Relaxed structures from a DFT study of these cases:
- bis(cyclopentadienyl)dihydridomolybdenum adsorbed on a full inhibitor layer of butanethiol (bound by BuSH → C4H9S* + ½ H2; 5.6 per nm²) on bare TiN(100)
- the reaction [C4H9S]* + MoCp2H2 → H* + [C4H9S]MoH(C5H5)2 (MoCp2H2 = bis(cyclopentadienyl)dihydridomolybdenum) at a full inhibitor layer of butanethiol (bound by BuSH → C4H9S* + ½ H2; 5.6 per nm²) on bare TiN(100)
- the reaction MoCp2H2 → MoH2(C5H5)* + C5H5* (MoCp2H2 = bis(cyclopentadienyl)dihydridomolybdenum) at a full inhibitor layer of butanethiol (bound by BuSH → C4H9S* + ½ H2; 5.6 per nm²) on bare TiN(100)
- bis(cyclopentadienyl)dihydridomolybdenum adsorbed on a full inhibitor layer of butanethiol (bound by BuSH → C4H9S* + ½ H2; 5.6 per nm²), less one molecule per cell, on bare TiN(100)
- the reaction [C4H9S]* + MoCp2H2 → H* + [C4H9S]MoH(C5H5)2 (MoCp2H2 = bis(cyclopentadienyl)dihydridomolybdenum) at a full inhibitor layer of butanethiol (bound by BuSH → C4H9S* + ½ H2; 5.6 per nm²), less one molecule per cell, on bare TiN(100)
- the reaction MoCp2H2 → MoH2(C5H5)* + C5H5* (MoCp2H2 = bis(cyclopentadienyl)dihydridomolybdenum) at a full inhibitor layer of butanethiol (bound by BuSH → C4H9S* + ½ H2; 5.6 per nm²), less one molecule per cell, on bare TiN(100)

They can include metastable forms and reference structures, such as a clean host or a free molecule. Learned potentials proposed many of the starting structures, and made any amorphous part.

A slab (C50H102MoN80S10Ti80), relaxed in r2SCAN+rVV10 with the first 80 atoms held:
323
Lattice="13.3585 0 0 0 13.3585 0 0 0 32.5" pbc="T T F"
N 0 0 6
N 6.679 0 6
Ti 4.676 0.668 6
Ti 11.355 0.668 6
N 2.672 1.336 6
N 9.351 1.336 6
Ti 0.668 2.004 6
Ti 7.347 2.004 6
N 5.343 2.672 6
N 12.023 2.672 6
Ti 3.34 3.34 6
Ti 10.019 3.34 6
N 1.336 4.008 6
N 8.015 4.008 6
Ti 6.011 4.676 6
Ti 12.691 4.676 6
N 4.008 5.343 6
N 10.687 5.343 6
Ti 2.004 6.011 6
Ti 8.683 6.011 6
N 0 6.679 6
N 6.679 6.679 6
Ti 4.676 7.347 6
Ti 11.355 7.347 6
N 2.672 8.015 6
N 9.351 8.015 6
Ti 0.668 8.683 6
Ti 7.347 8.683 6
N 5.343 9.351 6
N 12.023 9.351 6
Ti 3.34 10.019 6
Ti 10.019 10.019 6
N 1.336 10.687 6
N 8.015 10.687 6
Ti 6.011 11.355 6
Ti 12.691 11.355 6
N 4.008 12.023 6
N 10.687 12.023 6
Ti 2.004 12.691 6
Ti 8.683 12.691 6
Ti 0 0 8.112
Ti 6.679 0 8.112
N 4.676 0.668 8.112
N 11.355 0.668 8.112
Ti 2.672 1.336 8.112
Ti 9.351 1.336 8.112
N 0.668 2.004 8.112
N 7.347 2.004 8.112
Ti 5.343 2.672 8.112
Ti 12.023 2.672 8.112
N 3.34 3.34 8.112
N 10.019 3.34 8.112
Ti 1.336 4.008 8.112
Ti 8.015 4.008 8.112
N 6.011 4.676 8.112
N 12.691 4.676 8.112
Ti 4.008 5.343 8.112
Ti 10.687 5.343 8.112
N 2.004 6.011 8.112
N 8.683 6.011 8.112
Ti 0 6.679 8.112
Ti 6.679 6.679 8.112
N 4.676 7.347 8.112
N 11.355 7.347 8.112
Ti 2.672 8.015 8.112
Ti 9.351 8.015 8.112
N 0.668 8.683 8.112
N 7.347 8.683 8.112
Ti 5.343 9.351 8.112
Ti 12.023 9.351 8.112
N 3.34 10.019 8.112
N 10.019 10.019 8.112
Ti 1.336 10.687 8.112
Ti 8.015 10.687 8.112
N 6.011 11.355 8.112
N 12.691 11.355 8.112
Ti 4.008 12.023 8.112
Ti 10.687 12.023 8.112
N 2.004 12.691 8.112
N 8.683 12.691 8.112
Ti 4.662 0.661 10.237
Ti 11.365 0.673 10.223
Ti 0.655 1.997 10.236
Ti 7.358 2.009 10.223
Ti 3.35 3.345 10.223
Ti 10.005 3.332 10.237
Ti 5.998 4.668 10.237
Ti 12.702 4.681 10.222
Ti 1.991 6.005 10.236
Ti 8.693 6.016 10.223
Ti 11.341 7.34 10.236
Ti 4.686 7.353 10.223
Ti 0.678 8.688 10.223
Ti 7.334 8.676 10.236
Ti 3.326 10.012 10.236
Ti 10.029 10.024 10.223
Ti 12.677 11.348 10.236
Ti 6.022 11.36 10.223
Ti 2.015 12.696 10.222
Ti 8.67 12.683 10.237
N 6.673 0.008 10.266
N 2.666 1.344 10.266
N 9.355 1.326 10.269
N 5.347 2.662 10.268
N 12.016 2.68 10.265
N 1.34 3.998 10.268
N 8.009 4.016 10.266
N 10.69 5.333 10.268
N 4.001 5.352 10.266
N 6.683 6.669 10.268
N 13.352 6.688 10.265
N 2.675 8.005 10.268
N 9.344 8.023 10.266
N 12.026 9.341 10.269
N 5.337 9.359 10.266
N 1.33 10.695 10.266
N 8.019 10.677 10.268
N 4.011 12.013 10.268
N 10.681 12.03 10.266
N 0.004 13.348 10.268
N 4.609 0.637 12.295
N 11.415 0.698 12.259
N 0.601 1.973 12.295
N 7.406 2.034 12.258
N 9.952 3.308 12.295
N 3.399 3.37 12.257
N 5.943 4.644 12.293
N 12.751 4.707 12.256
N 1.936 5.98 12.294
N 8.742 6.041 12.259
N 11.287 7.316 12.294
N 4.734 7.378 12.258
N 0.727 8.714 12.258
N 7.28 8.651 12.294
N 3.273 9.988 12.296
N 10.078 10.049 12.26
N 12.625 11.324 12.297
N 6.071 11.385 12.257
N 2.064 12.722 12.254
N 8.616 12.659 12.294
Ti 6.67 0.022 12.374
Ti 9.365 1.313 12.369
Ti 2.663 1.359 12.373
Ti 5.357 2.649 12.37
Ti 12.015 2.694 12.372
Ti 1.349 3.986 12.37
Ti 8.006 4.029 12.373
Ti 10.699 5.322 12.368
Ti 3.998 5.366 12.373
Ti 6.692 6.658 12.37
Ti 13.349 6.7 12.372
Ti 2.684 7.994 12.37
Ti 9.342 8.036 12.373
Ti 12.036 9.329 12.37
Ti 5.335 9.373 12.374
Ti 1.327 10.709 12.373
Ti 8.028 10.665 12.369
Ti 4.022 12.001 12.37
Ti 10.679 12.043 12.374
Ti 0.013 13.337 12.369
S 10.275 0.068 14.515
S 6.268 1.417 14.515
S 2.259 2.761 14.516
S 11.612 4.093 14.508
S 7.59 5.426 14.514
S 3.59 6.767 14.514
S 12.946 8.092 14.513
S 8.934 9.427 14.516
S 4.939 10.767 14.515
S 0.942 12.112 14.509
H 9.433 3.258 15.123
H 4.088 0.599 15.164
H 0.079 1.947 15.167
H 5.401 4.62 15.15
H 1.41 5.951 15.169
H 10.762 7.284 15.17
H 6.754 8.609 15.168
H 2.766 9.945 15.179
H 12.125 11.3 15.174
H 8.096 12.6 15.157
C 5.042 0.749 15.682
C 1.032 2.1 15.686
C 10.379 3.411 15.654
C 6.354 4.762 15.673
C 2.365 6.1 15.685
C 11.718 7.434 15.685
C 7.71 8.755 15.684
C 3.723 10.097 15.69
C 13.082 11.451 15.686
C 9.049 12.75 15.677
H 1.392 1.116 15.994
H 10.74 2.425 15.956
H 6.705 3.773 15.974
H 2.726 5.114 15.987
H 12.073 6.451 16.002
H 8.069 7.767 15.98
H 4.087 9.112 15.992
H 0.084 10.467 15.995
H 9.41 11.764 15.978
H 5.402 13.122 15.987
H 8.45 1.257 16.547
H 0.442 3.975 16.546
H 9.761 5.269 16.536
H 5.754 6.626 16.548
H 11.16 9.33 16.512
H 12.502 13.331 16.543
H 4.448 2.619 16.55
H 1.777 7.97 16.557
H 7.101 10.612 16.569
H 3.136 11.967 16.563
C 8.877 0.306 16.88
C 4.872 1.667 16.884
C 0.86 3.022 16.884
C 10.181 4.312 16.862
C 6.185 5.676 16.878
C 2.2 7.016 16.888
C 11.561 8.375 16.868
C 7.546 9.665 16.892
C 3.56 11.013 16.894
C 12.921 12.378 16.881
H 9.865 0.532 17.299
H 5.86 1.889 17.304
H 1.847 3.241 17.309
H 11.156 4.529 17.314
H 7.174 5.905 17.292
H 3.189 7.237 17.306
H 12.552 8.586 17.287
H 8.537 9.903 17.295
H 4.55 11.234 17.31
H 0.552 12.596 17.301
H 8.3 3.456 17.45
H 12.345 2.196 17.54
H 11.047 11.563 17.542
H 3.004 0.836 17.551
H 4.329 4.827 17.554
H 0.331 6.191 17.56
H 9.667 7.62 17.563
H 5.706 8.799 17.593
H 1.692 10.187 17.568
H 7.012 12.829 17.552
C 9.273 3.673 17.904
C 3.993 1.056 17.969
C 13.331 2.417 17.966
C 5.317 5.057 17.968
C 1.323 6.405 17.975
C 10.664 7.824 17.971
C 6.699 9.036 17.992
C 2.685 10.401 17.981
C 12.037 11.774 17.965
C 8.002 13.051 17.967
H 9.69 2.705 18.201
H 4.414 0.091 18.27
H 0.389 1.452 18.272
H 5.749 4.096 18.266
H 1.74 5.437 18.27
H 11.059 6.857 18.305
H 7.142 8.077 18.283
H 3.102 9.433 18.277
H 12.45 10.804 18.262
H 8.426 12.087 18.268
H 10.178 9.755 18.834
H 11.465 0.272 18.939
H 7.415 1.55 18.933
H 3.411 2.914 18.936
H 12.741 4.279 18.93
H 8.692 5.524 18.864
H 4.722 6.91 18.939
H 0.755 8.262 18.955
H 6.087 10.873 18.98
H 2.114 12.258 18.958
C 9.084 4.54 19.137
C 7.855 0.584 19.194
C 3.846 1.946 19.196
C 13.172 3.308 19.191
C 5.166 5.944 19.196
C 1.184 7.289 19.208
C 10.559 8.782 19.151
C 6.559 9.918 19.225
C 2.547 11.287 19.212
C 11.892 12.658 19.196
H 11.54 8.947 19.606
H 8.827 0.78 19.655
H 4.817 2.138 19.66
H 0.779 3.499 19.668
H 10.034 4.693 19.653
H 6.133 6.145 19.663
H 2.158 7.472 19.671
H 7.537 10.14 19.661
H 3.521 11.473 19.673
H 12.862 12.84 19.665
H 8.388 4.088 19.848
H 7.216 0.118 19.947
H 3.203 1.482 19.947
H 12.521 2.844 19.935
H 4.528 5.475 19.949
H 9.895 8.404 19.93
H 11.242 12.194 19.942
H 0.541 6.825 19.96
H 5.957 9.432 19.996
H 1.906 10.822 19.965
H 11.025 6.438 20.538
H 8.48 6.909 20.579
C 11.297 6.331 21.575
C 8.239 6.974 21.627
H 10.974 4.14 21.975
H 7.582 4.879 22.122
H 11.96 8.406 22.138
H 8.571 9.148 22.106
C 11.268 5.114 22.331
C 7.77 5.892 22.439
C 11.786 7.38 22.419
C 8.289 8.159 22.43
Mo 9.788 6.618 23.204
C 11.752 5.42 23.631
C 7.524 6.423 23.736
C 12.066 6.798 23.686
C 7.839 7.802 23.729
H 11.843 4.723 24.447
H 9.576 5.582 24.508
H 10.032 7.597 24.547
H 7.172 5.865 24.588
H 12.439 7.322 24.55
H 7.771 8.465 24.575

A slab (C50H102MoN80S10Ti80), relaxed in r2SCAN+rVV10 with the first 80 atoms held:
323
Lattice="13.3585 0 0 0 13.3585 0 0 0 32.5" pbc="T T F"
N 0 0 6
N 6.679 0 6
Ti 4.676 0.668 6
Ti 11.355 0.668 6
N 2.672 1.336 6
N 9.351 1.336 6
Ti 0.668 2.004 6
Ti 7.347 2.004 6
N 5.343 2.672 6
N 12.023 2.672 6
Ti 3.34 3.34 6
Ti 10.019 3.34 6
N 1.336 4.008 6
N 8.015 4.008 6
Ti 6.011 4.676 6
Ti 12.691 4.676 6
N 4.008 5.343 6
N 10.687 5.343 6
Ti 2.004 6.011 6
Ti 8.683 6.011 6
N 0 6.679 6
N 6.679 6.679 6
Ti 4.676 7.347 6
Ti 11.355 7.347 6
N 2.672 8.015 6
N 9.351 8.015 6
Ti 0.668 8.683 6
Ti 7.347 8.683 6
N 5.343 9.351 6
N 12.023 9.351 6
Ti 3.34 10.019 6
Ti 10.019 10.019 6
N 1.336 10.687 6
N 8.015 10.687 6
Ti 6.011 11.355 6
Ti 12.691 11.355 6
N 4.008 12.023 6
N 10.687 12.023 6
Ti 2.004 12.691 6
Ti 8.683 12.691 6
Ti 0 0 8.112
Ti 6.679 0 8.112
N 4.676 0.668 8.112
N 11.355 0.668 8.112
Ti 2.672 1.336 8.112
Ti 9.351 1.336 8.112
N 0.668 2.004 8.112
N 7.347 2.004 8.112
Ti 5.343 2.672 8.112
Ti 12.023 2.672 8.112
N 3.34 3.34 8.112
N 10.019 3.34 8.112
Ti 1.336 4.008 8.112
Ti 8.015 4.008 8.112
N 6.011 4.676 8.112
N 12.691 4.676 8.112
Ti 4.008 5.343 8.112
Ti 10.687 5.343 8.112
N 2.004 6.011 8.112
N 8.683 6.011 8.112
Ti 0 6.679 8.112
Ti 6.679 6.679 8.112
N 4.676 7.347 8.112
N 11.355 7.347 8.112
Ti 2.672 8.015 8.112
Ti 9.351 8.015 8.112
N 0.668 8.683 8.112
N 7.347 8.683 8.112
Ti 5.343 9.351 8.112
Ti 12.023 9.351 8.112
N 3.34 10.019 8.112
N 10.019 10.019 8.112
Ti 1.336 10.687 8.112
Ti 8.015 10.687 8.112
N 6.011 11.355 8.112
N 12.691 11.355 8.112
Ti 4.008 12.023 8.112
Ti 10.687 12.023 8.112
N 2.004 12.691 8.112
N 8.683 12.691 8.112
Ti 4.662 0.661 10.235
Ti 11.366 0.673 10.224
Ti 0.655 1.997 10.235
Ti 7.359 2.009 10.224
Ti 3.351 3.345 10.223
Ti 10.006 3.332 10.235
Ti 5.998 4.668 10.235
Ti 12.703 4.681 10.223
Ti 1.991 6.004 10.235
Ti 8.694 6.017 10.224
Ti 11.341 7.34 10.235
Ti 4.687 7.353 10.224
Ti 0.68 8.689 10.224
Ti 7.334 8.676 10.235
Ti 3.326 10.012 10.235
Ti 10.031 10.024 10.224
Ti 12.677 11.348 10.235
Ti 6.023 11.36 10.223
Ti 2.016 12.696 10.223
Ti 8.67 12.683 10.235
N 6.673 0.009 10.266
N 2.666 1.345 10.266
N 9.355 1.325 10.27
N 5.347 2.661 10.269
N 12.017 2.68 10.266
N 1.34 3.997 10.269
N 8.009 4.016 10.267
N 10.691 5.333 10.269
N 4.001 5.352 10.266
N 6.683 6.669 10.269
N 13.352 6.688 10.266
N 2.676 8.005 10.269
N 9.345 8.024 10.266
N 12.027 9.341 10.269
N 5.337 9.36 10.266
N 1.33 10.695 10.266
N 8.019 10.676 10.269
N 4.012 12.012 10.269
N 10.681 12.031 10.266
N 0.004 13.348 10.269
N 4.608 0.636 12.293
N 11.414 0.698 12.259
N 0.601 1.972 12.293
N 7.406 2.033 12.258
N 9.952 3.308 12.293
N 3.398 3.37 12.257
N 5.943 4.644 12.291
N 12.75 4.706 12.256
N 1.936 5.98 12.292
N 8.742 6.041 12.259
N 11.287 7.315 12.292
N 4.734 7.377 12.258
N 0.727 8.713 12.258
N 7.279 8.651 12.29
N 3.272 9.987 12.293
N 10.077 10.048 12.26
N 12.624 11.323 12.294
N 6.07 11.385 12.257
N 2.064 12.721 12.254
N 8.615 12.659 12.292
Ti 6.67 0.023 12.376
Ti 9.366 1.312 12.371
Ti 2.663 1.36 12.376
Ti 5.358 2.648 12.371
Ti 12.015 2.695 12.374
Ti 1.351 3.985 12.372
Ti 8.006 4.03 12.375
Ti 10.701 5.321 12.37
Ti 3.998 5.367 12.376
Ti 6.693 6.656 12.371
Ti 13.35 6.701 12.374
Ti 2.686 7.993 12.372
Ti 9.342 8.038 12.375
Ti 12.037 9.327 12.371
Ti 5.334 9.374 12.375
Ti 1.328 10.71 12.375
Ti 8.029 10.664 12.371
Ti 4.022 12 12.371
Ti 10.679 12.044 12.376
Ti 0.015 13.336 12.371
S 10.273 0.068 14.516
S 6.266 1.414 14.515
S 2.258 2.758 14.516
S 11.613 4.088 14.51
S 7.594 5.422 14.515
S 3.593 6.763 14.515
S 12.947 8.089 14.514
S 8.926 9.426 14.515
S 4.934 10.768 14.514
S 0.935 12.108 14.51
H 9.432 3.264 15.136
H 4.083 0.605 15.163
H 0.077 1.95 15.167
H 5.403 4.626 15.156
H 1.413 5.952 15.173
H 10.762 7.278 15.158
H 6.739 8.619 15.155
H 2.758 9.951 15.175
H 12.116 11.301 15.17
H 8.091 12.608 15.158
C 5.039 0.746 15.681
C 1.032 2.095 15.685
C 10.383 3.407 15.662
C 6.359 4.756 15.675
C 2.37 6.095 15.687
C 11.715 7.428 15.679
C 7.694 8.756 15.675
C 3.716 10.096 15.687
C 13.073 11.445 15.683
C 9.046 12.751 15.677
H 1.388 1.108 15.987
H 10.739 2.418 15.958
H 6.705 3.762 15.967
H 2.728 5.106 15.984
H 12.07 6.444 15.996
H 8.045 7.764 15.967
H 4.076 9.109 15.984
H 0.071 10.457 15.986
H 9.403 11.762 15.974
H 5.394 13.116 15.979
H 9.789 5.27 16.549
H 11.159 9.324 16.508
H 8.457 1.258 16.556
H 4.458 2.616 16.559
H 0.451 3.969 16.557
H 5.78 6.62 16.566
H 1.793 7.965 16.568
H 7.087 10.611 16.569
H 3.137 11.966 16.568
H 12.499 13.321 16.552
C 8.879 0.303 16.884
C 4.876 1.659 16.887
C 0.866 3.012 16.888
C 10.199 4.308 16.873
C 6.204 5.663 16.887
C 2.212 7.008 16.894
C 11.547 8.365 16.864
C 7.533 9.663 16.886
C 3.555 11.008 16.894
C 12.914 12.364 16.884
H 9.867 0.52 17.305
H 5.866 1.873 17.308
H 1.854 3.225 17.313
H 11.178 4.513 17.322
H 7.197 5.88 17.298
H 3.203 7.222 17.311
H 12.533 8.565 17.302
H 8.526 9.9 17.285
H 4.546 11.222 17.314
H 0.546 12.577 17.305
H 12.347 2.192 17.541
H 8.306 3.482 17.466
H 9.638 7.611 17.514
H 11.037 11.554 17.541
H 7.006 12.836 17.549
H 3.001 0.839 17.55
H 4.339 4.837 17.568
H 0.34 6.188 17.568
H 5.692 8.805 17.598
H 1.682 10.187 17.558
C 9.284 3.681 17.917
C 10.627 7.809 17.944
C 3.993 1.048 17.969
C 13.336 2.403 17.967
C 5.335 5.045 17.976
C 1.334 6.397 17.981
C 6.691 9.03 17.988
C 2.674 10.395 17.976
C 12.028 11.758 17.964
C 7.998 13.048 17.966
H 9.686 2.705 18.211
H 4.406 0.077 18.263
H 0.39 1.434 18.265
H 5.753 4.073 18.26
H 1.749 5.426 18.273
H 11.011 6.838 18.279
H 7.129 8.064 18.264
H 3.087 9.424 18.269
H 12.437 10.786 18.257
H 8.413 12.078 18.26
H 10.123 9.732 18.816
H 11.469 0.257 18.945
H 7.434 1.546 18.946
H 3.434 2.907 18.948
H 12.762 4.261 18.948
H 8.762 5.548 18.88
H 4.785 6.898 18.973
H 0.765 8.25 18.967
H 6.113 10.866 19
H 2.112 12.252 18.959
C 10.497 8.755 19.131
C 7.859 0.571 19.2
C 3.855 1.931 19.202
C 13.186 3.285 19.2
C 9.113 4.549 19.153
C 5.21 5.921 19.216
C 1.203 7.279 19.216
C 6.574 9.902 19.231
C 2.536 11.276 19.211
C 11.887 12.639 19.199
H 11.469 8.916 19.606
H 8.832 0.749 19.666
H 4.828 2.107 19.669
H 0.794 3.464 19.678
H 10.061 4.663 19.685
H 6.186 6.095 19.677
H 2.181 7.468 19.668
H 7.559 10.105 19.661
H 3.509 11.453 19.677
H 12.858 12.81 19.67
H 7.21 0.109 19.947
H 3.205 1.471 19.949
H 12.532 2.817 19.94
H 8.389 4.12 19.851
H 9.816 8.369 19.892
H 11.232 12.177 19.942
H 4.568 5.455 19.968
H 0.572 6.811 19.975
H 5.969 9.416 20.001
H 1.888 10.812 19.958
H 11.141 6.47 20.511
H 8.606 6.708 20.78
C 11.521 6.416 21.517
C 8.448 6.764 21.844
H 11.464 4.213 21.973
H 12.025 8.559 21.986
C 11.688 5.219 22.287
C 11.982 7.527 22.295
H 8.6 8.967 22.277
H 8.058 4.621 22.408
C 8.45 7.96 22.632
C 8.164 5.653 22.701
Mo 10.157 6.59 23.28
C 12.26 5.601 23.53
C 12.44 7.004 23.536
C 7.981 6.175 24.011
C 8.155 7.578 23.969
H 12.499 4.935 24.343
H 12.838 7.583 24.353
H 10.172 5.562 24.611
H 10.425 7.622 24.581
H 8.095 8.244 24.813
H 7.766 5.596 24.894

A slab (C46H93MoN80S9Ti80), relaxed in r2SCAN+rVV10 with the first 80 atoms held:
309
Lattice="13.3585 0 0 0 13.3585 0 0 0 32.5" pbc="T T F"
N 0 0 6
N 6.679 0 6
Ti 4.676 0.668 6
Ti 11.355 0.668 6
N 2.672 1.336 6
N 9.351 1.336 6
Ti 0.668 2.004 6
Ti 7.347 2.004 6
N 5.343 2.672 6
N 12.023 2.672 6
Ti 3.34 3.34 6
Ti 10.019 3.34 6
N 1.336 4.008 6
N 8.015 4.008 6
Ti 6.011 4.676 6
Ti 12.691 4.676 6
N 4.008 5.343 6
N 10.687 5.343 6
Ti 2.004 6.011 6
Ti 8.683 6.011 6
N 0 6.679 6
N 6.679 6.679 6
Ti 4.676 7.347 6
Ti 11.355 7.347 6
N 2.672 8.015 6
N 9.351 8.015 6
Ti 0.668 8.683 6
Ti 7.347 8.683 6
N 5.343 9.351 6
N 12.023 9.351 6
Ti 3.34 10.019 6
Ti 10.019 10.019 6
N 1.336 10.687 6
N 8.015 10.687 6
Ti 6.011 11.355 6
Ti 12.691 11.355 6
N 4.008 12.023 6
N 10.687 12.023 6
Ti 2.004 12.691 6
Ti 8.683 12.691 6
Ti 0 0 8.112
Ti 6.679 0 8.112
N 4.676 0.668 8.112
N 11.355 0.668 8.112
Ti 2.672 1.336 8.112
Ti 9.351 1.336 8.112
N 0.668 2.004 8.112
N 7.347 2.004 8.112
Ti 5.343 2.672 8.112
Ti 12.023 2.672 8.112
N 3.34 3.34 8.112
N 10.019 3.34 8.112
Ti 1.336 4.008 8.112
Ti 8.015 4.008 8.112
N 6.011 4.676 8.112
N 12.691 4.676 8.112
Ti 4.008 5.343 8.112
Ti 10.687 5.343 8.112
N 2.004 6.011 8.112
N 8.683 6.011 8.112
Ti 0 6.679 8.112
Ti 6.679 6.679 8.112
N 4.676 7.347 8.112
N 11.355 7.347 8.112
Ti 2.672 8.015 8.112
Ti 9.351 8.015 8.112
N 0.668 8.683 8.112
N 7.347 8.683 8.112
Ti 5.343 9.351 8.112
Ti 12.023 9.351 8.112
N 3.34 10.019 8.112
N 10.019 10.019 8.112
Ti 1.336 10.687 8.112
Ti 8.015 10.687 8.112
N 6.011 11.355 8.112
N 12.691 11.355 8.112
Ti 4.008 12.023 8.112
Ti 10.687 12.023 8.112
N 2.004 12.691 8.112
N 8.683 12.691 8.112
Ti 4.695 0.656 10.212
Ti 11.374 0.672 10.219
N 2.677 1.336 10.234
Ti 0.652 1.997 10.209
Ti 7.363 2.023 10.242
Ti 10.023 3.321 10.247
Ti 5.996 4.661 10.244
Ti 12.7 4.685 10.222
N 10.681 5.347 10.24
Ti 1.981 6.004 10.24
Ti 8.664 6.025 10.21
Ti 4.682 7.335 10.239
Ti 11.338 7.373 10.221
Ti 0.678 8.689 10.223
Ti 7.33 8.679 10.236
Ti 3.332 10 10.232
Ti 10.024 10.033 10.221
Ti 12.676 11.345 10.232
Ti 6.027 11.357 10.223
Ti 2.018 12.666 10.202
Ti 8.675 12.7 10.245
N 6.686 0.012 10.268
N 9.361 1.331 10.279
N 5.342 2.666 10.274
N 12.026 2.68 10.261
Ti 3.339 3.361 10.257
N 1.329 4.001 10.275
N 8.016 4.015 10.277
N 3.993 5.346 10.281
N 6.672 6.669 10.274
N 13.344 6.692 10.266
N 2.673 7.998 10.273
N 9.338 8.032 10.262
N 5.336 9.352 10.269
N 12.025 9.351 10.265
N 1.331 10.686 10.264
N 8.02 10.683 10.27
N 4.019 12.004 10.257
N 10.683 12.037 10.269
N 0.011 13.342 10.262
N 4.623 0.62 12.245
N 11.444 0.694 12.249
Ti 2.691 1.334 12.213
N 0.712 1.936 12.242
Ti 10.678 5.349 12.222
N 8.726 6.056 12.238
N 2.078 12.698 12.221
N 7.419 2.038 12.299
N 5.94 4.641 12.309
N 12.65 4.745 12.286
N 1.907 5.981 12.295
N 11.278 7.341 12.281
N 4.725 7.371 12.275
N 0.718 8.71 12.26
N 7.277 8.653 12.295
N 3.274 9.98 12.291
N 10.075 10.058 12.254
N 12.63 11.329 12.297
N 6.072 11.385 12.255
N 8.619 12.667 12.297
Ti 6.667 0.04 12.369
Ti 9.389 1.334 12.389
Ti 5.346 2.665 12.386
Ti 12.06 2.667 12.375
N 3.324 3.327 12.444
N 10.037 3.347 12.421
Ti 1.277 3.999 12.366
Ti 8.023 4.024 12.39
Ti 3.972 5.335 12.4
Ti 6.693 6.646 12.378
Ti 13.325 6.723 12.366
Ti 2.684 7.981 12.371
Ti 9.328 8.059 12.368
Ti 12.032 9.339 12.376
Ti 5.336 9.367 12.378
Ti 1.332 10.707 12.37
Ti 8.025 10.68 12.374
Ti 4.031 11.979 12.354
Ti 10.682 12.054 12.378
Ti 0.034 13.318 12.365
S 10.279 0.116 14.501
S 6.051 1.461 14.534
S 13.302 3.001 14.533
S 7.678 5.415 14.538
S 3.583 6.694 14.532
S 12.929 8.175 14.545
S 8.928 9.484 14.512
S 4.927 10.78 14.512
S 0.979 12.173 14.488
H 3.888 0.414 14.71
H 12.026 4.995 14.926
H 1.383 5.893 15.132
H 2.757 9.917 15.142
H 8.069 12.703 15.111
H 10.378 3.211 15.211
H 5.533 4.564 15.22
H 6.755 8.667 15.181
H 12.162 11.439 15.231
H 10.745 7.404 15.264
C 4.569 0.902 15.423
H 3.582 2.816 15.449
C 12.288 4.124 15.54
C 6.482 4.742 15.735
C 2.332 6.009 15.668
C 7.708 8.836 15.695
C 3.704 10.088 15.667
C 13.123 11.625 15.722
C 8.999 12.904 15.654
C 11.7 7.602 15.765
H 2.671 5.012 15.963
H 8.075 7.861 16.024
H 4.081 9.108 15.973
H 4.881 0.117 16.116
H 1.924 1.073 16.094
C 11.036 3.425 16.059
H 6.86 3.77 16.062
H 0.12 10.67 16.115
H 9.34 11.953 16.072
C 3.849 2.021 16.16
H 12.07 6.658 16.167
H 8.419 1.512 16.279
H 12.616 0.242 16.394
H 12.916 4.479 16.362
H 11.322 2.45 16.47
H 1.745 7.868 16.549
H 11.071 9.517 16.523
H 7.09 10.721 16.517
H 2.986 11.908 16.548
H 5.908 6.64 16.558
C 8.78 0.586 16.74
C 2.587 1.509 16.848
H 10.086 5.237 16.756
C 12.983 12.662 16.827
H 4.524 2.473 16.895
H 1.528 3.383 16.93
C 6.283 5.677 16.918
C 2.168 6.914 16.881
C 11.519 8.594 16.905
C 7.529 9.783 16.873
C 3.498 10.995 16.871
C 10.273 4.22 17.118
H 9.739 0.823 17.214
H 9.284 3.764 17.241
H 0.614 12.879 17.243
H 3.158 7.136 17.296
H 12.505 8.86 17.305
H 8.513 10.032 17.288
H 4.475 11.302 17.265
H 6.852 13.194 17.33
H 7.252 5.869 17.396
H 2.858 0.694 17.53
H 4.338 4.941 17.467
H 11.066 11.985 17.534
C 1.846 2.592 17.612
H 0.302 6.09 17.565
H 9.673 7.758 17.636
H 5.677 8.93 17.558
H 1.735 9.986 17.578
C 7.795 0.129 17.808
C 5.312 5.101 17.943
C 12.058 12.204 17.947
C 1.294 6.311 17.976
C 10.664 8.018 18.029
C 6.658 9.189 17.974
C 2.701 10.316 17.978
H 0.95 2.197 18.098
H 5.658 4.108 18.251
H 1.715 5.351 18.291
H 7.098 8.246 18.316
H 3.223 9.405 18.293
H 8.183 12.587 18.298
H 7.074 2.09 18.37
H 2.479 3.035 18.386
H 11.965 4.714 18.409
H 11.11 7.077 18.37
H 12.43 11.259 18.361
C 10.975 4.253 18.47
H 11.566 0.831 18.662
C 7.541 1.218 18.84
H 6.037 11.076 18.839
H 11.114 3.239 18.857
H 4.8 6.985 18.893
H 0.686 8.177 18.909
H 10.089 9.923 18.903
H 1.921 12.117 18.884
C 11.94 13.24 19.055
H 10.397 4.814 19.208
C 5.146 5.985 19.171
C 1.144 7.224 19.186
C 10.522 8.967 19.211
C 6.483 10.129 19.158
C 2.475 11.222 19.178
H 8.479 1.551 19.294
H 4.488 0.599 19.387
H 12.915 0.082 19.509
H 6.884 0.879 19.644
H 2.117 7.444 19.633
H 7.445 10.36 19.623
H 3.425 11.55 19.612
H 6.094 6.105 19.702
H 11.496 9.18 19.659
H 11.263 12.914 19.848
H 4.42 5.562 19.868
H 5.837 9.696 19.926
H 0.519 6.764 19.955
H 9.883 8.545 19.989
H 1.905 10.72 19.964
C 4.019 1.289 20.072
H 5.552 2.926 20.289
H 2.006 0.355 20.445
C 4.588 2.518 20.543
C 2.704 1.155 20.628
H 5.744 12.314 20.865
C 2.467 2.307 21.424
C 3.613 3.135 21.375
H 3.737 4.066 21.903
C 5.546 12.651 21.87
H 1.573 2.505 21.991
H 7.252 0.701 22.286
Mo 4.269 1.086 22.279
H 3.704 11.494 22.442
C 6.347 0.218 22.615
C 4.466 12.21 22.702
H 4.705 2.345 23.304
H 3.016 1.145 23.403
C 5.76 0.331 23.905
C 4.616 12.858 23.958
H 6.115 0.961 24.703
H 3.955 12.753 24.802
